Relaxed structures from a DFT study of an O vacancy in a stack of monoclinic HfO2(010) between TiN(001) electrodes with 3.7 more O per nm²

They can include metastable forms and reference structures, such as a clean host or a free molecule. Learned potentials proposed many of the starting structures, and made any amorphous part.

A periodic cell (Hf56N60O119Ti60), relaxed in r2SCAN:
295
Lattice="10.59 0 0 3.6134 10.0883 0 -0.6001 1.0899 30.2853" pbc="T T T"
N 4.671 1.222 0.092
N 11.14 2.074 0.112
N 7.022 2.892 0.095
N 2.929 3.76 0.069
N 9.392 4.552 0.127
N 11.792 6.214 0.089
N 7.657 7.099 0.096
N 3.526 7.969 0.077
N 10.011 8.755 0.129
N 5.915 9.669 0.08
N 5.301 5.444 0.163
Ti 8.77 0.365 2.146
N 6.721 0.796 2.111
N 2.605 1.648 2.119
N 9.084 2.472 2.12
N 4.97 3.317 2.119
N 11.457 4.157 2.129
N 7.339 4.999 2.149
N 3.235 5.852 2.125
N 9.708 6.663 2.121
N 5.598 7.545 2.11
N 12.068 8.351 2.114
N 7.965 9.207 2.139
N 3.846 10.055 2.106
Ti 4.671 1.204 2.175
Ti 11.138 2.072 2.158
Ti 7.024 2.907 2.184
Ti 2.915 3.75 2.175
Ti 9.397 4.564 2.186
Ti 5.295 5.435 2.2
Ti 11.768 6.241 2.187
Ti 7.65 7.105 2.193
Ti 3.541 7.959 2.179
Ti 10.008 8.771 2.184
Ti 5.91 9.647 2.172
Ti 4.968 3.316 4.25
Ti 5.596 7.541 4.241
Ti 12.066 8.374 4.238
N 8.771 0.378 4.267
Ti 6.721 0.793 4.265
N 4.659 1.22 4.27
Ti 2.598 1.648 4.276
N 11.137 2.063 4.274
Ti 9.087 2.468 4.264
N 7.027 2.896 4.276
N 2.916 3.748 4.266
Ti 11.456 4.154 4.302
N 9.395 4.574 4.274
Ti 7.336 4.988 4.299
N 5.284 5.426 4.275
Ti 3.232 5.854 4.274
N 11.761 6.264 4.27
Ti 9.7 6.676 4.265
N 7.648 7.103 4.265
N 3.537 7.955 4.266
N 10.016 8.782 4.274
Ti 7.964 9.213 4.29
N 5.904 9.633 4.265
Ti 3.845 10.061 4.277
Ti 5.281 5.424 6.346
Ti 7.636 7.095 6.34
Ti 8.771 0.369 6.382
N 6.714 0.792 6.422
Ti 4.647 1.236 6.366
N 2.597 1.645 6.43
Ti 0.549 2.076 6.395
N 9.085 2.474 6.435
Ti 7.021 2.882 6.368
N 4.967 3.322 6.401
Ti 2.924 3.758 6.357
N 11.454 4.178 6.426
Ti 9.392 4.57 6.361
N 7.333 4.984 6.429
N 3.224 5.866 6.419
Ti 11.755 6.288 6.353
N 9.697 6.677 6.414
N 5.593 7.53 6.39
Ti 3.535 7.965 6.354
N 12.065 8.372 6.411
Ti 10.017 8.779 6.364
N 7.962 9.212 6.422
Ti 5.908 9.622 6.356
N 3.847 10.057 6.42
N 8.768 0.366 8.428
N 4.647 1.219 8.449
N 2.92 3.775 8.411
N 5.275 5.431 8.443
N 7.63 7.085 8.377
N 3.54 7.978 8.413
N 5.909 9.637 8.445
N 7.016 2.859 8.463
N 9.406 4.56 8.462
N 11.73 6.315 8.45
N 10.003 8.768 8.472
Ti 6.743 0.836 8.58
Ti 2.569 1.606 8.561
N 0.562 2.093 8.557
Ti 9.15 2.498 8.622
Ti 11.499 4.259 8.557
Ti 7.3 4.92 8.578
Ti 3.263 5.944 8.577
Ti 9.635 6.628 8.566
Ti 5.695 7.508 8.639
Ti 7.977 9.254 8.562
Ti 3.822 9.978 8.575
Ti 4.871 3.338 8.65
Ti 11.977 8.349 8.712
O 5.804 7.58 10.445
O 4.834 3.274 10.455
O 1.206 4.324 10.511
O 7.307 4.542 10.481
O 3.223 6.367 10.459
O 9.259 6.655 10.453
O 8.166 9.32 10.514
O 3.601 9.847 10.54
O 6.986 0.873 10.565
O 2.355 1.546 10.604
O 9.302 2.271 10.576
O 11.735 8.547 10.606
Hf 0.656 2.521 11.273
Hf 6.458 2.727 11.399
Hf 9.786 8.367 11.439
Hf 4.218 8.039 11.486
Hf 12.421 10.444 11.64
Hf 7.118 10.501 11.895
Hf 2.566 5.23 11.992
Hf 8.086 5.632 11.974
O 5.125 1.494 12.499
O 10.363 1.424 12.718
O 4.135 6.523 12.792
O 9.57 6.81 12.829
O 5.632 9.147 12.758
O 10.983 9.264 12.93
O 7.711 1.699 13.003
O 1.161 3.876 12.955
O 6.542 4.094 12.954
O 9.109 4.276 13.014
O 2.964 9.049 12.964
O 3.772 4.075 13.102
O 8.34 9.153 13.052
O 12.176 6.484 13.189
O 6.861 6.603 13.191
O 2.489 1.462 13.332
Hf 5.247 5.382 14.007
Hf 10.57 5.423 14.015
Hf 4.432 10.421 14.034
Hf 9.722 10.521 14.014
Hf 7.913 3.228 14.445
Hf 12.329 8.203 14.446
Hf 2.581 3.139 14.511
Hf 7.053 8.199 14.459
O 6.208 2.13 15.129
O 0.896 2.036 15.224
O 5.375 7.115 15.182
O 10.701 7.116 15.221
O 9.334 4.539 15.528
O 3.177 9.555 15.501
O 5.846 9.566 15.546
O 8.498 9.612 15.522
O 11.131 9.611 15.532
O 1.371 4.547 15.557
O 4.044 4.538 15.566
O 6.693 4.564 15.569
O 3.564 2.071 15.925
O 8.827 2.07 15.859
O 2.717 7.107 15.863
O 8.016 7.13 15.866
Hf 10.532 3.147 16.605
Hf 5.259 3.158 16.62
Hf 4.405 8.174 16.603
Hf 9.707 8.209 16.6
Hf 2.648 5.415 17.043
Hf 7.116 10.454 17.05
Hf 12.392 10.466 17.039
Hf 7.943 5.432 17.056
O 5.215 1.434 17.738
O 10.474 1.437 17.746
O 9.639 6.494 17.749
O 4.338 6.489 17.759
O 1.212 4.028 18.085
O 6.512 4.034 18.097
O 3.015 9.071 18.148
O 5.67 9.078 18.097
O 10.97 9.083 18.072
O 3.866 4.028 18.166
O 9.15 4.034 18.16
O 8.325 9.073 18.15
O 2.555 1.434 18.506
O 7.848 1.444 18.499
O 6.984 6.489 18.486
O 12.29 6.484 18.495
Hf 5.291 5.424 19.2
Hf 10.578 5.421 19.195
Hf 4.448 10.463 19.182
Hf 9.75 10.463 19.196
Hf 2.585 3.158 19.63
Hf 7.88 3.162 19.637
Hf 7.045 8.217 19.639
Hf 12.343 8.193 19.628
O 0.886 2.069 20.346
O 6.166 2.095 20.323
O 10.62 7.139 20.324
O 5.337 7.153 20.329
O 4.011 4.549 20.674
O 9.311 4.549 20.68
O 3.232 9.589 20.674
O 8.434 9.6 20.658
O 11.125 9.588 20.741
O 1.359 4.533 20.75
O 6.66 4.546 20.758
O 3.504 2.09 21.085
O 8.842 2.089 21.069
O 2.683 7.12 21.07
O 7.987 7.133 21.077
Hf 5.216 3.159 21.782
Hf 10.527 3.154 21.785
Hf 4.394 8.187 21.771
Hf 9.679 8.199 21.784
Hf 2.622 5.412 22.226
Hf 7.925 5.445 22.229
Hf 7.068 10.447 22.201
Hf 12.391 10.479 22.223
O 5.156 1.452 22.898
O -0.119 1.472 22.977
O 4.318 6.481 22.959
O 9.619 6.515 22.964
O 5.642 9.09 23.197
O 1.2 4.011 23.292
O 3.833 4.005 23.302
O 6.484 4.049 23.295
O 9.155 4.066 23.327
O 2.997 9.086 23.302
O 8.287 9.079 23.263
O 10.959 9.072 23.268
O 7.82 1.497 23.598
O 1.633 6.505 23.605
O 6.954 6.507 23.646
O 2.506 1.407 23.694
Hf 9.752 10.479 24.315
Hf 5.277 5.419 24.369
Hf 10.596 5.416 24.382
Hf 4.417 10.402 24.376
Hf 2.61 3.098 24.808
Hf 7.901 3.2 24.795
Hf 7.093 8.233 24.821
Hf 12.354 8.199 24.81
O 6.238 2.062 25.503
O 5.471 7.021 25.63
O 10.748 7.134 25.637
O 8.564 9.542 25.727
O 1.007 1.832 25.822
O 3.993 4.467 25.774
O 3.226 9.346 25.812
O 1.349 4.354 25.895
O 9.368 4.571 25.863
O 5.794 9.527 25.852
O 11.175 9.742 25.869
O 2.763 6.81 25.994
O 8.197 7.096 26.035
O 8.95 2.106 26.105
O 6.701 4.471 26.074
O 3.598 2.037 26.32
Hf 9.771 8.388 26.836
Hf 5.215 3.118 26.932
Hf 4.245 7.989 26.85
Hf 10.501 3.173 27.188
Hf 8.114 5.579 27.344
Hf 2.547 5.253 27.384
Hf 5.88 10.891 27.417
Hf 8.059 1.011 27.548
O 6.363 1.987 28.225
O 11.19 5.069 28.219
O 10 1.26 28.251
O 1.732 2.649 28.26
O 8.731 3.772 28.286
O 4.165 4.298 28.311
O 5.03 9.08 28.338
O 11.125 9.297 28.314
O 6.528 6.04 28.381
O 3.073 6.965 28.371
O 9.111 7.251 28.367
O 7.5 10.347 28.369
Ti 10.946 5.27 30.114
Ti 1.975 2.692 30.245
Ti 6.635 6.112 30.187
Ti 5.032 8.701 30.246
Ti 7.462 10.282 30.174
Ti 3.181 11.121 30.202
N 8.156 1.439 30.272
Ti 6.15 1.925 30.266
Ti 8.509 3.641 30.252
Ti 4.354 4.364 30.264
Ti 2.697 6.991 30.26
Ti 9.069 7.674 30.25
Ti 11.422 9.361 30.269

A periodic cell (Hf56N60O119Ti60, net moment 1 μB), relaxed in HSE06:
295
Lattice="10.59 0 0 3.6134 10.0883 0 -0.6001 1.0899 30.2853" pbc="T T T"
Ti 6.738 0.855 0.022
Ti 2.577 1.59 0.003
Ti 9.11 2.558 0.027
Ti 4.947 3.273 0.023
Ti 3.305 5.905 0.018
Ti 9.66 6.573 0.016
Ti 5.639 7.611 0.006
Ti 12.015 8.264 0.041
N 4.671 1.222 0.13
N 7.023 2.884 0.135
N 2.932 3.763 0.088
N 9.391 4.545 0.146
N 11.793 6.21 0.12
N 7.658 7.093 0.121
N 3.527 7.971 0.112
N 5.91 9.669 0.108
N 11.144 2.07 0.16
N 5.303 5.442 0.192
N 10.006 8.75 0.164
N 6.72 0.793 2.111
N 2.606 1.647 2.12
N 9.086 2.47 2.125
N 4.968 3.319 2.123
N 11.46 4.155 2.128
N 3.238 5.853 2.129
N 9.706 6.658 2.123
N 5.6 7.544 2.109
N 12.065 8.345 2.119
N 7.964 9.203 2.143
N 3.844 10.052 2.109
Ti 8.765 0.357 2.177
Ti 4.676 1.199 2.209
Ti 11.143 2.075 2.188
Ti 7.014 2.921 2.221
Ti 2.924 3.756 2.212
Ti 9.393 4.566 2.219
N 7.338 4.997 2.152
Ti 5.298 5.439 2.231
Ti 11.77 6.24 2.217
Ti 7.646 7.098 2.223
Ti 3.545 7.949 2.214
Ti 9.997 8.756 2.216
Ti 5.913 9.639 2.21
Ti 9.088 2.455 4.248
Ti 4.962 3.306 4.246
Ti 5.598 7.546 4.23
Ti 12.066 8.387 4.226
N 8.771 0.377 4.272
Ti 6.725 0.79 4.264
N 4.658 1.219 4.271
Ti 2.592 1.649 4.274
N 11.136 2.06 4.268
N 7.027 2.892 4.277
N 2.915 3.746 4.269
Ti 11.453 4.138 4.31
N 9.394 4.57 4.273
Ti 7.333 4.978 4.308
N 5.283 5.426 4.274
Ti 3.229 5.849 4.276
N 11.76 6.263 4.27
Ti 9.701 6.676 4.257
N 7.647 7.1 4.265
N 3.536 7.955 4.266
N 10.015 8.78 4.271
Ti 7.969 9.22 4.294
N 5.903 9.633 4.264
Ti 3.842 10.072 4.289
Ti 4.639 1.237 6.332
Ti 7.018 2.884 6.331
Ti 2.932 3.771 6.323
Ti 9.387 4.578 6.325
Ti 5.283 5.429 6.315
Ti 11.752 6.288 6.321
Ti 7.633 7.087 6.308
Ti 3.535 7.958 6.319
Ti 10.007 8.77 6.328
Ti 5.915 9.604 6.318
Ti 8.766 0.36 6.351
N 6.712 0.791 6.419
N 2.596 1.645 6.43
Ti 0.552 2.08 6.362
N 9.087 2.473 6.43
N 4.966 3.323 6.396
N 11.456 4.181 6.419
N 7.33 4.982 6.427
N 3.224 5.867 6.415
N 9.693 6.674 6.409
N 5.593 7.529 6.386
N 12.061 8.371 6.408
N 7.962 9.207 6.418
N 3.844 10.055 6.415
N 7.628 7.083 8.345
N 8.764 0.367 8.379
N 4.645 1.215 8.411
N 7.02 2.855 8.434
N 2.923 3.776 8.374
N 9.406 4.555 8.425
N 5.272 5.434 8.415
N 11.728 6.317 8.418
N 3.538 7.978 8.385
N 9.998 8.763 8.445
N 5.906 9.643 8.407
Ti 6.743 0.846 8.537
Ti 2.572 1.583 8.523
Ti 11.507 4.263 8.502
Ti 7.293 4.917 8.531
Ti 3.271 5.957 8.537
Ti 9.625 6.623 8.528
Ti 7.982 9.255 8.52
Ti 3.819 9.964 8.52
N 0.563 2.102 8.562
Ti 9.145 2.515 8.577
Ti 4.86 3.34 8.602
Ti 5.703 7.506 8.595
Ti 11.961 8.338 8.649
O 4.845 3.264 10.404
O 3.213 6.363 10.429
O 9.257 6.659 10.415
O 5.788 7.605 10.399
O 6.982 0.875 10.524
O 9.273 2.262 10.526
O 1.217 4.313 10.475
O 7.312 4.547 10.454
O 8.171 9.321 10.485
O 3.594 9.845 10.495
O 2.368 1.527 10.572
O 11.736 8.558 10.563
Hf 0.644 2.499 11.155
Hf 6.463 2.735 11.345
Hf 4.2 8.027 11.43
Hf 9.8 8.37 11.382
Hf 12.42 10.438 11.579
Hf 8.089 5.638 11.941
Hf 7.123 10.487 11.867
Hf 2.567 5.216 11.959
O 5.133 1.482 12.462
O 10.397 1.418 12.644
O 4.145 6.513 12.749
O 5.632 9.141 12.749
O 9.589 6.801 12.781
O 1.168 3.88 12.93
O 6.536 4.091 12.929
O 2.964 9.052 12.933
O 10.983 9.262 12.902
O 7.711 1.695 12.98
O 9.098 4.287 13.003
O 8.339 9.149 13.037
O 3.77 4.078 13.094
O 12.189 6.476 13.175
O 6.872 6.595 13.189
O 2.52 1.435 13.348
Hf 5.244 5.387 13.979
Hf 10.574 5.426 13.977
Hf 4.429 10.428 13.989
Hf 9.719 10.526 13.97
Hf 7.9 3.225 14.406
Hf 7.04 8.206 14.434
Hf 12.327 8.203 14.407
Hf 2.571 3.132 14.48
O 6.199 2.125 15.114
O 0.881 2.041 15.197
O 5.367 7.119 15.165
O 10.7 7.116 15.193
O 9.329 4.543 15.512
O 3.171 9.557 15.476
O 8.49 9.612 15.51
O 11.126 9.602 15.513
O 1.368 4.542 15.553
O 4.044 4.539 15.562
O 6.691 4.552 15.558
O 5.835 9.559 15.559
O 8.821 2.083 15.844
O 3.552 2.086 15.937
O 2.715 7.117 15.862
O 8.008 7.137 15.864
Hf 5.255 3.157 16.605
Hf 10.528 3.163 16.573
Hf 4.397 8.177 16.583
Hf 9.708 8.205 16.571
Hf 2.651 5.418 17.026
Hf 7.954 5.422 17.02
Hf 7.117 10.461 17.033
Hf 12.37 10.471 17.002
O 5.203 1.439 17.744
O 10.45 1.455 17.727
O 9.642 6.492 17.734
O 4.344 6.5 17.763
O 1.208 4.032 18.083
O 6.497 4.061 18.096
O 2.996 9.096 18.128
O 5.664 9.092 18.13
O 8.329 9.075 18.14
O 10.962 9.094 18.063
O 3.865 4.048 18.18
O 9.144 4.043 18.153
O 2.537 1.432 18.509
O 7.837 1.451 18.488
O 7.007 6.48 18.498
O 12.293 6.481 18.5
Hf 4.403 10.503 19.126
Hf 5.283 5.434 19.207
Hf 10.576 5.425 19.19
Hf 9.755 10.473 19.196
Hf 2.582 3.157 19.628
Hf 7.878 3.166 19.635
Hf 7.093 8.166 19.59
Hf 12.34 8.191 19.619
O 6.176 2.102 20.336
O 10.617 7.149 20.314
O 5.351 7.239 20.331
O 0.896 2.053 20.357
O 9.312 4.539 20.682
O 4.017 4.561 20.688
O 3.277 9.561 20.666
O 8.418 9.593 20.662
O 11.136 9.586 20.74
O 1.358 4.513 20.76
O 6.658 4.558 20.761
O 3.525 2.094 21.086
O 8.849 2.085 21.067
O 2.654 7.103 21.094
O 7.999 7.13 21.08
Hf 10.522 3.15 21.801
Hf 5.23 3.185 21.797
Hf 4.323 8.12 21.834
Hf 9.687 8.196 21.803
Hf 12.396 10.486 22.239
Hf 2.601 5.38 22.262
Hf 7.935 5.445 22.252
Hf 7.142 10.51 22.263
O 5.174 1.465 22.924
O -0.113 1.464 22.981
O 4.295 6.46 22.991
O 9.622 6.513 22.974
O 5.652 9.13 23.105
O 1.198 4.013 23.308
O 3.839 3.997 23.321
O 6.497 4.059 23.3
O 3.001 9.082 23.311
O 8.311 9.092 23.291
O 10.973 9.081 23.269
O 9.158 4.069 23.353
O 7.84 1.495 23.626
O 1.63 6.495 23.633
O 2.525 1.418 23.722
O 6.95 6.515 23.655
Hf 5.298 5.4 24.419
Hf 10.595 5.413 24.424
Hf 4.439 10.4 24.39
Hf 9.786 10.476 24.37
Hf 7.907 3.192 24.849
Hf 12.351 8.193 24.845
Hf 2.611 3.101 24.864
Hf 7.115 8.216 24.858
O 6.218 2.085 25.503
O 5.464 7.033 25.635
O 10.736 7.139 25.653
O 1.005 1.832 25.833
O 3.99 4.473 25.797
O 3.253 9.327 25.805
O 5.814 9.536 25.841
O 8.577 9.535 25.754
O 1.346 4.359 25.927
O 9.365 4.563 25.898
O 11.179 9.729 25.89
O 2.738 6.815 26.047
O 6.693 4.48 26.078
O 8.191 7.097 26.082
O 8.915 2.104 26.189
O 3.592 2.049 26.356
Hf 4.235 7.975 26.883
Hf 9.786 8.402 26.878
Hf 5.211 3.132 26.966
Hf 10.504 3.171 27.25
Hf 8.156 5.591 27.425
Hf 2.524 5.247 27.458
Hf 5.873 10.879 27.457
Hf 8.078 1.056 27.701
O 10.045 1.267 28.304
O 6.336 2.008 28.267
O 1.742 2.646 28.293
O 8.727 3.747 28.328
O 4.158 4.297 28.343
O 11.172 5.053 28.262
O 11.123 9.318 28.349
O 6.551 6.008 28.424
O 3.07 6.961 28.41
O 9.126 7.256 28.399
O 5.027 9.075 28.353
O 7.481 10.359 28.418
Ti 10.959 5.277 30.187
Ti 6.627 6.108 30.233
Ti 7.466 10.276 30.22
N 8.154 1.425 30.254
Ti 3.193 11.098 30.252

A periodic cell (Hf56N60O119Ti60), relaxed in HSE06:
295
Lattice="10.59 0 0 3.6134 10.0883 0 -0.6001 1.0899 30.2853" pbc="T T T"
N 8.757 0.357 0.005
Ti 6.695 0.832 0.028
Ti 2.588 1.588 0.006
N 2.915 3.768 0.009
Ti 11.55 4.188 -0.002
N 9.4 4.531 0.035
Ti 3.286 5.916 0.025
Ti 5.65 7.606 0.021
Ti 12.041 8.324 0.03
N 4.662 1.221 0.144
Ti 9.086 2.471 0.067
N 7.022 2.888 0.147
Ti 4.952 3.289 0.05
N 11.817 6.229 0.138
Ti 9.67 6.659 0.093
N 7.67 7.093 0.111
N 3.533 7.98 0.095
N 5.905 9.671 0.094
N 11.153 2.05 0.152
N 5.327 5.433 0.152
N 10.009 8.766 0.173
N 6.716 0.795 2.131
N 2.607 1.651 2.115
N 9.087 2.466 2.13
N 4.968 3.321 2.123
N 11.457 4.154 2.114
N 7.346 4.992 2.14
N 3.248 5.855 2.123
N 9.713 6.665 2.139
N 5.603 7.543 2.096
N 12.071 8.354 2.123
N 7.963 9.204 2.143
N 3.846 10.051 2.114
Ti 8.778 0.367 2.183
Ti 4.661 1.188 2.222
Ti 11.146 2.035 2.173
Ti 7.006 2.915 2.205
Ti 2.928 3.746 2.189
Ti 9.384 4.547 2.187
Ti 5.316 5.442 2.209
Ti 11.784 6.263 2.206
Ti 7.64 7.109 2.217
Ti 3.561 7.971 2.206
Ti 9.993 8.782 2.233
Ti 5.913 9.646 2.21
Ti 9.091 2.464 4.224
Ti 4.955 3.318 4.215
Ti 9.714 6.66 4.242
Ti 5.588 7.527 4.2
Ti 12.064 8.372 4.234
N 8.769 0.374 4.272
Ti 6.729 0.8 4.304
N 4.657 1.219 4.268
Ti 2.59 1.667 4.273
N 11.134 2.06 4.269
N 7.024 2.893 4.276
N 2.912 3.746 4.271
Ti 11.451 4.145 4.285
N 9.394 4.568 4.26
Ti 7.34 4.967 4.32
N 5.283 5.424 4.26
Ti 3.219 5.837 4.273
N 11.76 6.261 4.266
N 7.65 7.093 4.263
N 3.536 7.952 4.263
N 10.017 8.776 4.276
Ti 7.975 9.211 4.295
N 5.902 9.629 4.262
Ti 3.832 10.071 4.318
Ti 4.632 1.231 6.327
Ti 7.008 2.88 6.34
Ti 2.929 3.759 6.334
Ti 9.376 4.572 6.328
Ti 5.285 5.428 6.312
Ti 11.752 6.274 6.326
Ti 7.628 7.089 6.305
Ti 3.542 7.966 6.323
Ti 9.999 8.761 6.324
Ti 5.921 9.59 6.31
Ti 8.756 0.36 6.355
N 6.705 0.781 6.423
N 2.592 1.64 6.42
Ti 0.55 2.067 6.384
N 9.078 2.469 6.422
N 4.963 3.319 6.386
N 11.455 4.172 6.406
N 7.326 4.979 6.418
N 3.219 5.861 6.406
N 9.69 6.665 6.401
N 5.588 7.523 6.378
N 12.06 8.364 6.414
N 7.96 9.201 6.418
N 3.843 10.051 6.413
N 7.621 7.081 8.347
N 8.761 0.362 8.38
N 4.636 1.209 8.418
N 7.009 2.852 8.45
N 2.923 3.77 8.362
N 9.404 4.549 8.42
N 5.266 5.432 8.417
N 11.719 6.301 8.428
N 3.539 7.975 8.406
N 5.909 9.629 8.392
Ti 6.714 0.816 8.509
Ti 2.617 1.556 8.502
Ti 11.489 4.263 8.501
Ti 7.288 4.922 8.509
Ti 3.269 5.944 8.519
Ti 9.632 6.627 8.527
N 9.997 8.745 8.464
Ti 7.974 9.227 8.524
Ti 3.81 9.969 8.486
N 0.545 2.099 8.617
Ti 9.087 2.505 8.559
Ti 4.872 3.342 8.611
Ti 5.692 7.507 8.605
Ti 11.967 8.331 8.62
O 4.864 3.264 10.406
O 7.316 4.567 10.448
O 3.178 6.334 10.425
O 9.27 6.663 10.405
O 5.75 7.616 10.409
O 6.94 0.809 10.534
O 2.424 1.475 10.535
O 9.153 2.243 10.502
O 1.207 4.216 10.495
O 8.153 9.298 10.486
O 3.618 9.922 10.495
O 11.788 8.551 10.565
Hf 0.607 2.346 10.934
Hf 6.506 2.728 11.304
Hf 9.821 8.388 11.345
Hf 4.121 8.013 11.379
Hf 12.396 10.432 11.565
Hf 8.091 5.657 11.93
Hf 7.13 10.478 11.878
Hf 2.543 5.191 11.969
O 5.142 1.481 12.449
O 10.426 1.444 12.578
O 4.143 6.52 12.727
O 9.6 6.817 12.759
O 5.631 9.147 12.779
O 6.526 4.082 12.912
O 2.96 9.071 12.916
O 10.978 9.261 12.9
O 7.716 1.691 12.978
O 1.178 3.969 13.033
O 9.082 4.311 13.008
O 8.336 9.146 13.048
O 3.774 4.078 13.094
O 12.194 6.518 13.162
O 6.872 6.595 13.199
O 2.535 1.44 13.37
Hf 5.236 5.394 13.956
Hf 10.575 5.449 13.963
Hf 4.415 10.459 13.953
Hf 9.703 10.531 13.954
Hf 7.886 3.234 14.377
Hf 7.008 8.224 14.424
Hf 12.321 8.218 14.389
Hf 2.55 3.155 14.473
O 6.18 2.127 15.112
O 0.859 2.056 15.193
O 5.346 7.123 15.166
O 10.702 7.131 15.198
O 6.679 4.553 15.544
O 9.32 4.56 15.509
O 3.153 9.577 15.457
O 8.466 9.627 15.518
O 11.104 9.615 15.506
O 1.355 4.559 15.605
O 4.033 4.552 15.567
O 5.81 9.561 15.604
O 8.802 2.105 15.836
O 2.711 7.131 15.867
O 7.992 7.145 15.865
O 3.523 2.103 15.967
Hf 5.239 3.158 16.589
Hf 10.52 3.189 16.56
Hf 4.374 8.189 16.575
Hf 9.692 8.21 16.555
Hf 2.64 5.429 17.03
Hf 7.955 5.407 16.977
Hf 7.102 10.473 17.038
Hf 12.333 10.487 16.971
O 10.403 1.488 17.722
O 9.623 6.499 17.736
O 5.175 1.456 17.77
O 4.34 6.524 17.784
O 1.192 4.028 18.115
O 6.468 4.064 18.093
O 2.965 9.118 18.099
O 8.324 9.078 18.14
O 10.937 9.106 18.062
O 3.849 4.068 18.201
O 9.127 4.051 18.156
O 5.656 9.115 18.219
O 2.5 1.439 18.523
O 7.802 1.461 18.481
O 7.015 6.442 18.491
O 12.263 6.493 18.491
Hf 4.333 10.544 19.085
Hf 5.26 5.425 19.202
Hf 10.557 5.432 19.19
Hf 9.734 10.484 19.204
Hf 7.129 8.082 19.533
Hf 2.571 3.154 19.64
Hf 7.864 3.174 19.632
Hf 12.304 8.206 19.601
O 10.585 7.161 20.316
O 5.372 7.345 20.325
O 0.908 2.018 20.396
O 6.18 2.097 20.376
O 3.251 9.553 20.631
O 9.302 4.539 20.698
O 4.018 4.574 20.704
O 6.647 4.579 20.744
O 8.315 9.601 20.68
O 11.094 9.597 20.737
O 1.346 4.494 20.772
O 8.852 2.083 21.047
O 3.554 2.093 21.095
O 2.607 7.066 21.06
O 7.998 7.112 21.082
Hf 10.513 3.148 21.815
Hf 5.246 3.217 21.812
Hf 4.23 8.067 21.838
Hf 9.66 8.192 21.827
Hf 12.375 10.502 22.241
Hf 2.582 5.355 22.277
Hf 7.931 5.443 22.274
Hf 7.234 10.578 22.348
O 5.6 9.311 22.719
O -0.151 1.476 23
O 4.267 6.467 23.016
O 9.602 6.527 23.005
O 5.193 1.543 23.07
O 1.191 4.005 23.323
O 3.844 4.003 23.338
O 6.509 4.078 23.263
O 2.993 9.08 23.281
O 10.973 9.092 23.251
O 9.163 4.078 23.381
O 8.317 9.094 23.358
O 7.812 1.53 23.611
O 1.605 6.478 23.616
O 2.516 1.462 23.71
O 6.956 6.524 23.697
Hf 4.484 10.391 24.328
Hf 9.856 10.455 24.426
Hf 5.299 5.375 24.473
Hf 10.581 5.406 24.466
Hf 12.401 8.152 24.836
Hf 2.597 3.117 24.88
Hf 7.925 3.2 24.89
Hf 7.245 8.092 25.019
O 5.505 7.003 25.705
O 10.762 7.112 25.664
O 3.362 9.262 25.742
O 5.932 9.539 25.713
O 1.066 1.791 25.816
O 6.495 1.879 25.83
O 3.908 4.492 25.832
O 8.667 9.507 25.814
O 11.297 9.649 25.824
O 1.301 4.345 25.946
O 6.513 4.355 25.887
O 9.312 4.591 25.958
O 9.063 2.081 26.099
O 2.72 6.781 26.066
O 3.67 2.019 26.275
O 8.278 7.051 26.287
Hf 4.222 7.922 26.913
Hf 9.921 8.446 26.911
Hf 5.198 3.151 26.973
Hf 10.525 3.1 27.245
Hf 5.922 10.847 27.383
Hf 2.473 5.205 27.521
Hf 8.007 1.249 27.643
Hf 8.608 5.629 27.765
O 1.781 2.656 28.239
O 10.961 5.063 28.237
O 10.03 1.249 28.288
O 8.669 3.541 28.3
O 4.168 4.309 28.341
O 5.061 9.081 28.299
O 11.162 9.487 28.329
O 6.248 2.072 28.369
O 6.778 5.914 28.393
O 3.03 6.947 28.409
O 7.495 10.386 28.411
O 9.305 7.431 28.502
Ti 6.658 6.086 30.183
Ti 7.449 10.293 30.215
Ti 3.217 11.097 30.199
